Relaxed structures: Fm-3m Na2Se(110) on Pm-3m Ca3SnO(110)

3 cells of Na2Se(110) on 3 of Ca3SnO(110), with [1-1-2] along [1-11]; the film is strained by +1.0% and +1.0% in the plane and −0.5% along its normal. The learned potential PET-MAD placed the film on the substrate, for up to three pairs of terminations. DFT then relaxed up to 6 Å on each side of the interface, with the rest of the substrate held and the rest of the film rigid, and the same atoms of each slab alone.

The interface (63 Ca, 48 Na, 21 O, 24 Se and 21 Sn atoms), relaxed in r2SCAN+rVV10:
177
Lattice="4.8088 6.8006 0 -9.6175 6.8006 0 0 0 56" pbc="T T F"
Ca -7.22 5.445 7.335
Ca -2.411 5.445 7.335
Ca 2.397 5.445 7.335
Ca -0.003 3.309 8.645
Ca -4.812 10.11 8.645
Ca -0.003 10.11 8.645
O -2.411 3.603 8.689
O 2.398 3.603 8.689
Sn -4.813 6.731 8.74
Sn -0.004 6.731 8.74
O -2.411 10.403 8.689
Sn -4.813 13.532 8.74
Ca -7.214 8.42 10.177
Ca -2.405 8.42 10.177
Ca 2.404 8.42 10.177
Ca -2.405 5.021 10.519
Ca 2.404 5.021 10.519
Ca -2.405 11.822 10.519
Ca -0.001 0.031 12.082
Sn -0.003 3.364 12.099
O -7.216 6.799 12.112
Ca -4.81 6.832 12.082
O -2.407 6.799 12.112
Ca -0.001 6.832 12.082
O 2.401 6.799 12.112
Sn -4.811 10.164 12.099
Sn -0.003 10.164 12.099
Ca -2.404 1.7 13.77
Ca -7.213 5.1 13.77
Ca -2.404 5.101 13.77
Ca 2.404 5.1 13.77
Ca -7.213 8.501 13.77
Ca -2.404 8.501 13.77
Sn 0 0 15.471
Ca -4.809 3.4 15.471
O -2.404 3.4 15.471
Ca 0 3.4 15.471
O 2.404 3.4 15.471
Sn -4.809 6.801 15.471
Sn 0 6.801 15.471
Ca -4.809 10.201 15.471
O -2.404 10.201 15.471
Ca -2.404 1.7 17.171
Ca -7.213 5.1 17.171
Ca -2.404 5.101 17.171
Ca 2.404 5.1 17.171
Ca -7.213 8.501 17.171
Ca -2.404 8.501 17.171
Ca 0 0 18.871
Sn -4.809 3.4 18.871
Sn 0 3.4 18.871
O -7.213 6.801 18.871
Ca -4.809 6.801 18.871
O -2.404 6.801 18.871
Ca 0 6.801 18.871
O 2.404 6.801 18.871
Sn -4.809 10.201 18.871
Ca -2.404 1.7 20.571
Ca -7.213 5.101 20.571
Ca -2.404 5.101 20.571
Ca 2.404 5.1 20.571
Ca -7.213 8.501 20.571
Ca -2.404 8.501 20.571
Sn 0 0 22.271
Ca -4.809 3.4 22.271
O -2.404 3.4 22.271
Ca 0 3.4 22.271
O 2.404 3.4 22.271
Sn -4.809 6.801 22.271
Sn 0 6.801 22.271
Ca -4.809 10.201 22.271
O -2.404 10.201 22.271
Ca -2.404 1.7 23.971
Ca -7.213 5.1 23.971
Ca -2.404 5.101 23.971
Ca 2.404 5.1 23.971
Ca -7.213 8.501 23.971
Ca -2.404 8.501 23.971
Sn 0.004 3.379 25.621
Ca -9.596 6.816 25.647
O -7.213 6.808 25.642
Ca -4.807 6.824 25.645
O -2.413 6.787 25.638
Ca -0.012 6.805 25.677
O 2.426 6.8 25.674
Sn -4.793 10.204 25.673
Sn -0.008 10.162 25.665
Ca -2.459 5.041 27.22
Ca 2.491 5.061 27.318
Ca -2.415 11.871 27.34
Ca 2.399 8.427 27.434
Ca -7.15 8.483 27.382
Ca -2.438 8.441 27.556
Ca 0.009 3.386 28.804
O -2.377 3.485 28.986
O 2.358 3.463 28.981
Sn -0.011 6.725 29.015
Sn -4.843 6.772 28.968
Ca 0.01 10.082 29.039
O -2.369 10.319 29.046
Sn -4.757 13.554 29.147
Ca -4.776 10.108 29.248
Ca -2.461 5.285 30.403
Na -7.293 8.447 30.545
Ca 2.276 5.175 30.63
Ca -6.922 5.019 30.674
Na -2.262 1.839 30.759
Se -4.467 4.088 32.09
Na -0.371 8.046 32.083
Na -4.275 7.488 32.167
Se -5.637 10 32.226
Na -4.835 13.017 32.287
Se 2.131 6.949 32.871
Na 2.597 4.635 34.222
Na -2.682 4.839 34.413
Se -2.13 7.837 34.454
Na -7.365 8.457 34.457
Na -1.099 10.73 34.549
Se -0.069 3.525 34.697
Na -4.143 9.798 34.65
Se -3.4 12.571 34.673
Na 0.236 6.355 34.817
Na -0.942 0.897 34.87
Na -1.856 2.883 37.03
Na 1.355 4.018 37.029
Se -4.257 4.584 37.03
Na -6.66 6.285 37.029
Se 2.155 6.851 37.03
Na -3.458 7.417 37.03
Na -0.248 8.552 37.029
Se -5.86 9.117 37.03
Na -5.061 11.951 37.03
Se -0.25 3.45 39.398
Na -2.652 5.152 39.398
Na 0.549 6.283 39.398
Na 3.759 7.418 39.398
Se -1.853 7.984 39.398
Na -7.466 8.55 39.398
Na -4.255 9.685 39.398
Na -1.054 10.817 39.398
Se -3.456 12.518 39.398
Na -1.856 2.883 41.767
Na 1.355 4.018 41.766
Se -4.257 4.584 41.767
Na -6.66 6.285 41.766
Se 2.155 6.851 41.767
Na -3.458 7.417 41.767
Na -0.248 8.552 41.766
Se -5.86 9.117 41.767
Na -5.061 11.951 41.767
Se -0.25 3.45 44.135
Na -2.652 5.152 44.135
Na 0.549 6.283 44.135
Na 3.759 7.418 44.135
Se -1.853 7.984 44.135
Na -7.466 8.55 44.135
Na -4.255 9.685 44.135
Na -1.054 10.817 44.135
Se -3.456 12.518 44.135
Na -1.855 2.881 46.483
Na 1.352 4.014 46.484
Na -6.663 6.281 46.484
Na -3.458 7.415 46.483
Na -0.251 8.548 46.484
Na -5.061 11.948 46.483
Se -4.258 4.582 46.568
Se 2.154 6.848 46.568
Se -5.86 9.115 46.568
Na -0.902 0.669 48.794
Se -0.251 3.447 48.788
Na -2.505 5.202 48.794
Na 0.391 6.224 48.787
Se -1.854 7.981 48.788
Na -7.624 8.491 48.787
Na -4.108 9.736 48.794
Na -1.212 10.758 48.787
Se -3.456 12.514 48.788

The strained slab of Fm-3m Na2Se(110) alone (48 Na and 24 Se atoms), relaxed in r2SCAN+rVV10:
72
Lattice="4.8088 6.8006 0 -9.6175 6.8006 0 0 0 30.24" pbc="T T F"
Na -1.972 2.779 6.916
Na 1.544 4.024 6.909
Se -4.217 4.535 6.914
Na -6.471 6.29 6.909
Se 2.195 6.801 6.914
Na -3.575 7.313 6.916
Na -0.059 8.557 6.909
Se -5.82 9.068 6.914
Na -5.178 11.847 6.916
Se -0.208 3.403 9.135
Se -1.811 7.937 9.135
Se -3.414 12.471 9.135
Na -2.613 5.103 9.218
Na 0.591 6.236 9.219
Na 3.798 7.37 9.218
Na -7.424 8.503 9.219
Na -4.216 9.637 9.218
Na -1.012 10.77 9.219
Na -1.814 2.838 11.567
Na 1.397 3.973 11.567
Se -4.215 4.539 11.567
Na -6.618 6.24 11.567
Se 2.196 6.806 11.567
Na -3.417 7.372 11.567
Na -0.206 8.507 11.567
Se -5.818 9.072 11.567
Na -5.02 11.906 11.567
Se -0.208 3.405 13.936
Na -2.611 5.106 13.935
Na 0.591 6.238 13.936
Na 3.801 7.373 13.935
Se -1.811 7.939 13.936
Na -7.424 8.505 13.936
Na -4.214 9.64 13.935
Na -1.012 10.772 13.936
Se -3.414 12.473 13.936
Na -1.814 2.838 16.304
Na 1.397 3.973 16.304
Se -4.215 4.539 16.304
Na -6.618 6.24 16.304
Se 2.196 6.806 16.304
Na -3.417 7.372 16.304
Na -0.206 8.507 16.304
Se -5.818 9.072 16.304
Na -5.02 11.906 16.304
Se -0.208 3.405 18.673
Na -2.611 5.106 18.672
Na 0.591 6.238 18.673
Na 3.801 7.373 18.672
Se -1.811 7.939 18.673
Na -7.424 8.505 18.673
Na -4.214 9.64 18.672
Na -1.012 10.772 18.673
Se -3.414 12.473 18.673
Na -1.813 2.836 21.02
Na 1.393 3.969 21.021
Na -6.621 6.236 21.021
Na -3.416 7.369 21.02
Na -0.21 8.503 21.021
Na -5.019 11.903 21.02
Se -4.216 4.537 21.106
Se 2.196 6.803 21.106
Se -5.819 9.07 21.106
Na -0.86 0.624 23.331
Se -0.209 3.402 23.326
Na -2.463 5.157 23.331
Na 0.432 6.179 23.324
Se -1.812 7.936 23.326
Na -7.582 8.446 23.324
Na -4.066 9.691 23.331
Na -1.17 10.713 23.324
Se -3.415 12.469 23.326
